Relaxed structures from a DFT study of a regular In-O bond near the interface of amorphous Al2O3 on amorphous In3GaZn2O8

They can include metastable forms and reference structures, such as a clean host or a free molecule. Learned potentials proposed many of the starting structures, and made any amorphous part.

A reaction's end (Al52Ga10H2In30O158Zn20), relaxed in r2SCAN:
272
Lattice="11 0 0 0 11 0 0 0 26.1985" pbc="T T T"
O 7.573 9.492 0.162
O 0.334 10.063 0.209
In 8.245 3.506 0.402
In 2.556 3.754 0.65
O 5.55 7.156 0.586
Zn 6.947 0.218 0.821
Zn 3.587 0.335 0.771
O 9.204 5.173 1.037
Ga 5.732 5.26 1.047
In 3.479 7.463 1.113
In 9.402 9.105 1.062
O 5.972 3.182 1.155
O 1.329 7.731 1.159
O 3.856 5.229 1.423
In 0.079 6.035 1.419
Zn 0.052 2.414 1.626
O 9.184 2.219 1.713
O 3.276 9.678 1.755
O 3.289 2.032 1.908
Zn 1.336 9.711 1.966
H 6.774 7.947 2.164
O 1.038 3.973 2.269
O 5.867 0.067 2.449
O 9.506 7.473 2.381
H 7.182 8.443 2.538
O 0.863 0.786 2.571
O 8.833 10.488 2.579
Zn 8.443 5.737 2.745
In 5.33 2.091 2.793
O 6.502 5.636 2.771
O 3.99 7.282 3.179
Zn 4.167 5.178 3.425
Ga 10.309 0.09 3.502
Ga 2.336 1.555 3.477
Zn 8.871 2.733 3.532
O 0.596 6.515 3.624
O 0.237 9.442 3.634
In 4.274 9.482 3.6
O 7.162 1.967 3.933
O 9.443 4.508 4.024
Ga 10.208 7.734 4.111
O 4.726 3.505 4.192
In 7.25 10.717 4.201
O 3.575 0.413 4.279
In 0.658 4.444 4.314
Zn 2.344 7.118 4.298
O 6.048 9.01 4.518
O 10.032 1.499 4.602
In 6.378 6.923 4.617
O 2.681 5.282 4.809
O 1.765 2.588 4.891
O 8.522 7.158 4.971
O 2.921 8.732 5.222
Zn 1.156 9.496 5.388
In 6.315 2.9 5.622
O 8.842 10.174 5.585
O 6.853 5.021 5.694
O 10.831 8.097 5.899
O 6.373 0.57 6.026
Zn 4.33 0.54 6.057
In 8.965 4.987 6.07
In 3.124 3.919 6.227
O 0.128 4.86 6.308
O 5.076 6.871 6.281
In 9.157 1.059 6.481
Zn 1.172 1.599 6.522
O 4.512 2.415 6.623
O 8.134 2.975 6.75
In 8.868 8.413 6.839
O 1.157 10.669 6.87
Zn 0.39 6.582 7.071
In 3.892 8.283 7.118
Zn 5.851 5.465 7.338
O 10.609 2.022 7.507
O 9.352 6.43 7.646
O 4.3 10.322 7.605
O 2.118 2.835 7.745
O 1.784 7.775 7.869
O 7.149 8.732 7.977
In 6.435 10.765 8.011
O 4.156 4.719 8.108
Ga 0.927 9.479 8.226
O 8.366 0.556 8.389
In 3.996 2.549 8.713
O 10.171 9.156 8.794
O 5.948 1.717 8.925
In 7.782 2.773 8.855
O 6.827 4.821 8.927
In 0.381 3.028 9.106
O 4.364 8.049 9.24
Zn 8.638 5.6 9.252
O 9.444 3.855 9.71
Zn 2.291 7.505 9.811
O 1.81 9.659 9.847
In 6.56 8.165 9.914
In 3.951 10.118 9.872
O 3.252 1.083 10.006
In 4.822 5.199 10.073
In 9.27 0.069 10.179
O 6.078 10.209 10.189
Ga 10.161 8.05 10.341
O 10.851 1.349 10.383
O 1.839 3.744 10.396
O 8.505 7.201 10.409
O 0.535 6.902 10.611
Zn 1.491 0.441 10.671
O 4.634 3.246 10.736
Zn 5.962 1.638 10.929
O 7.958 1.666 10.88
O 3.206 6.316 11.063
O 6.018 6.499 11.159
O 9.858 9.512 11.521
Ga 2.998 2.753 11.574
In 1.43 5.314 11.849
In 9.24 2.946 11.855
O 3.733 9.539 12.007
Zn 7.878 6.381 12.142
O 2.1 1.295 12.326
In 4.489 7.485 12.301
O 10.847 4.005 12.43
O 7.957 4.526 12.599
O 5.306 1.232 12.688
O 6.251 8.578 12.673
Zn 5.521 10.35 12.787
O 2.899 4.086 12.852
O 10.011 1.392 13.296
Ga 9.92 8.961 13.299
O 8.702 7.559 13.496
Ga 0.829 1.439 13.605
In 2.456 9.474 13.643
O 0.624 8.381 13.727
O 0.908 5.666 14.022
O 3.397 7.535 14.005
Ga 5.887 2.05 14.203
O 5.677 3.897 14.241
Al 10.957 4.223 14.158
Al 7.523 4.211 14.281
Zn 3.843 4.488 14.371
O 7.698 2.41 14.466
In 7.132 8.511 14.577
O 1.309 10.951 14.579
O 0.928 2.879 14.739
O 6.346 10.459 14.669
O 9.401 9.917 14.82
Al 0.749 7.095 14.947
O 9.443 4.489 15.04
In 9.139 1.072 15.211
O 7.274 5.702 15.349
O 3.063 9.394 15.719
O 5.238 1.574 15.928
O 4.041 5.773 15.899
O 10.205 7.255 15.857
Al 3.635 7.643 15.851
O 5.614 7.686 15.935
Al 8.964 5.974 15.951
O 1.916 6.898 16.223
Al 6.138 0.066 16.288
O 3 3.531 16.285
Al 9.76 8.959 16.311
Al 1.817 10.529 16.27
Al 5.761 5.858 16.385
Al 1.223 2.647 16.499
O 8.074 8.461 16.623
O 10.384 2.062 16.692
Al 2.367 5.201 16.69
O 7.822 0.394 16.79
O 2.054 1.148 16.882
O 0.279 9.726 16.938
Al 4.531 2.873 16.953
O 0.637 4.324 17.033
O 5.725 4.187 17.217
Al 9.768 3.59 17.379
O 5.487 9.853 17.393
O 8.878 5.173 17.533
Al 6.526 8.281 17.486
O 8.029 2.893 17.816
O 3.847 7.76 17.864
O 6.604 6.418 17.962
Al 7.253 4.465 18.109
O 2.58 10.267 18.221
Al 7.903 1.238 18.339
Al 4.077 9.415 18.345
O 2.536 5.315 18.446
O 4.196 2.045 18.454
Al 2.532 1.147 18.713
Al 0.822 9.634 18.676
O 1.42 2.591 18.808
Al 2.695 6.975 18.947
Al 1.09 4.389 19.077
O 6.455 0.626 19.165
O 10.184 3.51 19.176
O 1.314 8.015 19.166
O 6.807 8.567 19.243
O 10.135 9.111 19.275
O 9.312 0.902 19.364
O 0.022 5.773 19.444
Al 10.87 1.871 19.532
O 0.771 0.225 19.558
Al 7.192 6.834 19.688
O 7.479 4.762 19.866
Al 9.415 5.057 19.949
Al 10.644 7.458 19.91
Al 5.06 1.574 19.967
O 8.902 6.83 20.037
O 4.511 9.389 20.139
Al 6.358 10.023 20.285
Al 9.458 10.374 20.263
O 3.331 0.912 20.405
O 3.409 6.805 20.55
O 1.813 4.337 20.902
O 5.909 6.421 20.869
O 5.893 2.864 20.966
O 7.949 10.239 21.07
O 0.415 1.923 21.274
Al 6.115 4.666 21.314
Al 4.802 7.796 21.297
O 5.547 0.396 21.387
Al 0.93 0.211 21.461
O 2.056 9.846 21.547
Al 3.772 10.512 21.482
O 9.816 4.648 21.629
Al 2.921 5.519 21.644
O 0.128 7.448 21.625
O 10.389 10.422 21.739
O 6.142 8.815 21.97
Al 1.349 3.114 22.087
O 4.338 4.592 22.206
Al 6.482 1.707 22.299
Al 1.677 8.173 22.389
Al 0.089 5.768 22.523
O 3.597 8.289 22.584
O 8.146 2.296 22.69
Al 7.532 9.592 22.656
O 7.159 4.86 22.825
O 1.864 6.32 22.809
O 2.738 2.424 23.003
Al 8.796 4.094 22.972
O 0.618 4.058 23.337
O 3.957 10.928 23.297
O 0.987 0.431 23.434
Al 10.425 10.008 23.433
Al 4.115 3.413 23.515
O 8.953 8.906 23.468
O 7.009 0.097 23.572
O 5.558 2.394 23.69
O 9.796 5.89 23.768
Al 2.623 0.869 23.88
O 0.721 8.817 23.863
O 4.971 6.436 24.072
Al 6.516 5.754 24.233
Al 4.105 7.902 24.21
Al 8.5 1.486 24.258
Al 9.218 7.382 24.412
Al 5.386 10.807 24.352
O 9.805 0.322 24.573
O 9.314 3.362 24.603
O 7.523 7.106 24.83
O 5.346 9.099 24.807
Al 0.043 3.851 24.966
O 3.978 3.391 25.3
Al 0.503 0.607 25.364
O 2.789 8.044 25.353
O 2.322 0.613 25.556
Al 5.658 2.583 25.598
O 6.557 4.595 25.574
Al 0.995 8.404 25.625
O 7.432 1.779 25.659
O 5.163 0.758 25.841
O 10.24 7.758 25.795
Al 6.523 8.217 25.794
O 0.435 2.332 25.862
O 0.986 4.957 25.973

A reaction's end (Al52Ga10H2In30O158Zn20), relaxed in r2SCAN:
272
Lattice="11 0 0 0 11 0 0 0 26.1985" pbc="T T T"
In 8.302 3.672 0.163
O 0.413 10.152 0.169
O 7.452 9.177 0.486
In 2.528 3.716 0.597
O 5.474 7.034 0.582
Zn 3.414 0.362 0.713
H 5.702 0.266 0.932
O 9.289 5.254 0.944
O 5.895 3.169 1.143
Ga 5.668 5.167 1.076
In 3.432 7.416 1.107
O 1.287 7.774 1.161
In 9.494 9.058 1.182
H 6.941 9.59 1.212
Zn 7.856 0.957 1.392
O 3.788 5.181 1.454
In 0.171 5.987 1.49
Zn 10.996 2.44 1.59
O 9.055 2.414 1.706
O 3.295 9.709 1.729
O 6.101 0.23 1.845
O 3.24 2.032 1.886
Zn 1.344 9.735 1.965
O 0.987 3.966 2.278
O 9.402 7.477 2.501
O 8.901 10.618 2.487
O 0.837 0.826 2.575
O 6.528 5.607 2.729
Zn 8.454 5.692 2.659
In 5.24 2.062 2.785
O 3.873 7.255 3.176
Zn 4.11 5.171 3.449
Ga 2.347 1.535 3.485
Ga 10.365 0.104 3.573
Zn 8.768 2.764 3.631
O 0.565 6.483 3.637
O 0.217 9.438 3.636
In 4.191 9.374 3.639
O 7.092 1.769 3.868
O 6.191 8.949 3.941
O 9.404 4.516 4.018
O 3.797 0.472 4.145
O 4.75 3.511 4.19
Ga 10.173 7.671 4.2
In 0.636 4.386 4.346
Zn 2.286 7.097 4.38
In 7.326 10.607 4.398
O 9.948 1.518 4.607
In 6.453 6.885 4.55
O 2.65 5.256 4.838
O 1.783 2.53 4.918
O 8.523 7.153 5.111
O 2.92 8.737 5.272
Zn 1.127 9.475 5.423
In 6.308 2.858 5.613
O 6.844 4.977 5.678
O 8.952 10.127 5.651
O 10.878 8.041 5.936
Zn 4.336 0.487 6.067
O 6.371 0.457 6.08
In 8.95 4.981 6.107
In 3.147 3.91 6.259
O 0.102 4.828 6.313
O 5.215 7.01 6.259
In 9.219 1.036 6.558
Zn 1.241 1.57 6.599
O 4.516 2.364 6.617
O 8.125 2.921 6.737
O 1.134 10.644 6.909
In 8.917 8.373 6.978
Zn 0.416 6.523 7.133
In 3.901 8.249 7.201
Zn 5.877 5.514 7.314
O 10.652 2.052 7.519
O 4.292 10.309 7.649
O 9.402 6.386 7.719
O 2.144 2.847 7.789
O 1.806 7.735 7.926
O 4.19 4.74 8.072
O 7.187 8.741 8.093
In 6.439 10.749 8.107
Ga 0.942 9.442 8.27
O 8.385 0.556 8.444
In 4.019 2.536 8.726
O 10.187 9.104 8.83
O 5.957 1.712 8.945
In 7.785 2.776 8.869
O 6.836 4.823 8.919
In 0.38 3.035 9.147
Zn 8.632 5.591 9.31
O 4.386 8.035 9.317
O 9.44 3.843 9.759
Zn 2.296 7.476 9.876
O 1.806 9.649 9.894
In 3.935 10.118 9.918
O 3.235 1.097 10.046
In 6.582 8.178 10.038
In 4.844 5.207 10.06
In 9.24 0.066 10.266
O 6.059 10.237 10.276
O 10.825 1.357 10.426
O 1.82 3.728 10.448
Ga 10.179 8.024 10.396
O 8.525 7.176 10.483
Zn 1.459 0.432 10.696
O 4.634 3.253 10.736
O 0.557 6.888 10.699
O 7.943 1.676 10.931
Zn 5.963 1.663 10.961
O 3.22 6.273 11.104
O 6.038 6.448 11.224
Ga 3.003 2.708 11.576
O 9.875 9.492 11.573
In 9.259 2.943 11.884
In 1.442 5.281 11.912
O 3.734 9.512 12.039
Zn 7.89 6.334 12.194
In 4.498 7.455 12.327
O 2.089 1.259 12.356
O 10.821 4.041 12.523
O 5.272 1.232 12.708
O 7.985 4.497 12.696
O 6.271 8.576 12.654
Zn 5.524 10.347 12.752
O 2.886 4.017 12.885
O 10.003 1.384 13.33
Ga 9.923 8.92 13.339
Ga 0.825 1.413 13.633
O 8.701 7.52 13.558
In 2.442 9.444 13.65
O 0.62 8.328 13.771
O 3.395 7.514 14.025
Ga 5.871 2.015 14.226
O 0.966 5.602 14.159
O 5.659 3.864 14.29
Al 7.485 4.165 14.344
Al 10.961 4.194 14.254
Zn 3.828 4.461 14.383
O 7.679 2.377 14.531
In 7.127 8.514 14.576
O 1.272 10.902 14.588
O 6.332 10.45 14.669
O 0.909 2.824 14.8
O 9.384 9.892 14.847
Al 0.751 7.07 15.011
In 9.148 1.052 15.243
O 9.478 4.424 15.227
O 7.275 5.649 15.409
O 3.067 9.383 15.732
O 4.027 5.754 15.905
O 10.207 7.232 15.914
Al 3.636 7.634 15.86
O 5.613 7.664 15.933
O 5.224 1.551 15.953
Al 8.946 5.976 16.024
Al 6.129 0.047 16.29
O 2.983 3.512 16.309
O 1.924 6.915 16.287
Al 9.746 8.937 16.335
Al 1.8 10.498 16.267
Al 5.74 5.836 16.406
Al 1.221 2.617 16.563
O 8.065 8.415 16.639
Al 2.358 5.19 16.683
O 7.811 0.363 16.81
O 10.38 2.025 16.766
O 2.055 1.107 16.884
Al 4.512 2.855 16.963
O 0.266 9.706 16.952
O 0.628 4.321 17.055
Al 9.75 3.61 17.327
O 5.694 4.173 17.257
O 5.483 9.839 17.399
Al 6.509 8.265 17.488
O 8.863 5.193 17.621
O 8.009 2.887 17.798
O 3.865 7.749 17.869
O 6.578 6.408 17.982
Al 7.234 4.449 18.127
O 2.566 10.236 18.244
Al 7.883 1.235 18.339
Al 4.071 9.404 18.345
O 2.53 5.303 18.441
O 4.163 2.011 18.453
Al 2.507 1.109 18.71
Al 0.808 9.618 18.682
O 1.403 2.572 18.768
Al 2.681 6.968 18.917
Al 1.073 4.381 19.05
O 6.439 0.615 19.188
O 10.164 3.508 19.173
O 1.296 7.999 19.17
O 6.804 8.567 19.247
O 10.118 9.103 19.288
O 9.277 0.896 19.382
O 0.749 0.221 19.544
Al 10.841 1.863 19.486
O 0.017 5.762 19.479
Al 7.183 6.839 19.685
Al 5.015 1.538 19.948
O 7.457 4.731 19.884
Al 9.401 5.052 19.94
Al 10.631 7.449 19.917
O 8.887 6.823 20.046
O 4.506 9.383 20.143
Al 6.345 10.011 20.292
Al 9.429 10.365 20.269
O 3.311 0.876 20.41
O 3.414 6.805 20.517
O 5.84 2.856 20.919
O 1.829 4.315 20.854
O 5.901 6.419 20.858
O 7.928 10.221 21.096
O 0.391 1.929 21.244
Al 6.076 4.664 21.262
Al 4.789 7.785 21.277
Al 0.898 0.216 21.442
O 5.521 0.375 21.416
O 2.014 9.841 21.538
Al 3.736 10.468 21.5
Al 2.924 5.506 21.588
O 0.111 7.446 21.63
O 9.75 4.688 21.678
O 10.365 10.422 21.742
Al 1.364 3.103 22.041
O 6.127 8.782 21.972
Al 6.389 1.732 22.233
O 4.339 4.598 22.184
Al 1.664 8.17 22.373
Al 0.134 5.772 22.52
O 3.594 8.32 22.563
O 8.091 2.136 22.667
Al 7.527 9.513 22.655
Al 8.69 3.871 22.824
O 7.13 4.774 22.767
O 1.909 6.337 22.755
O 2.763 2.403 22.927
O 0.69 4.075 23.284
O 3.906 10.889 23.327
O 0.95 0.446 23.431
Al 10.432 9.987 23.431
Al 4.106 3.411 23.485
O 8.959 8.863 23.465
O 5.551 2.378 23.663
O 6.998 10.962 23.67
Al 2.593 0.9 23.859
O 0.731 8.817 23.853
O 10.171 5.988 23.981
O 5.034 6.483 24.033
Al 8.291 1.202 24.217
Al 6.529 5.695 24.172
Al 4.083 7.896 24.189
Al 9.286 7.377 24.448
Al 5.334 10.756 24.389
O 9.268 3.588 24.471
O 9.742 0.271 24.566
O 7.573 7.027 24.802
O 5.347 9.053 24.848
Al 10.963 4.137 24.871
Al 0.42 0.736 25.323
O 3.979 3.436 25.253
O 2.778 8.046 25.346
O 2.23 0.902 25.54
O 6.518 4.56 25.528
O 7.453 1.817 25.649
Al 5.627 2.569 25.595
Al 0.991 8.463 25.623
O 5.024 0.793 25.774
O 0.183 2.455 25.82
O 10.208 7.905 25.83
Al 6.453 8.019 25.768
O 1.057 5.008 25.974
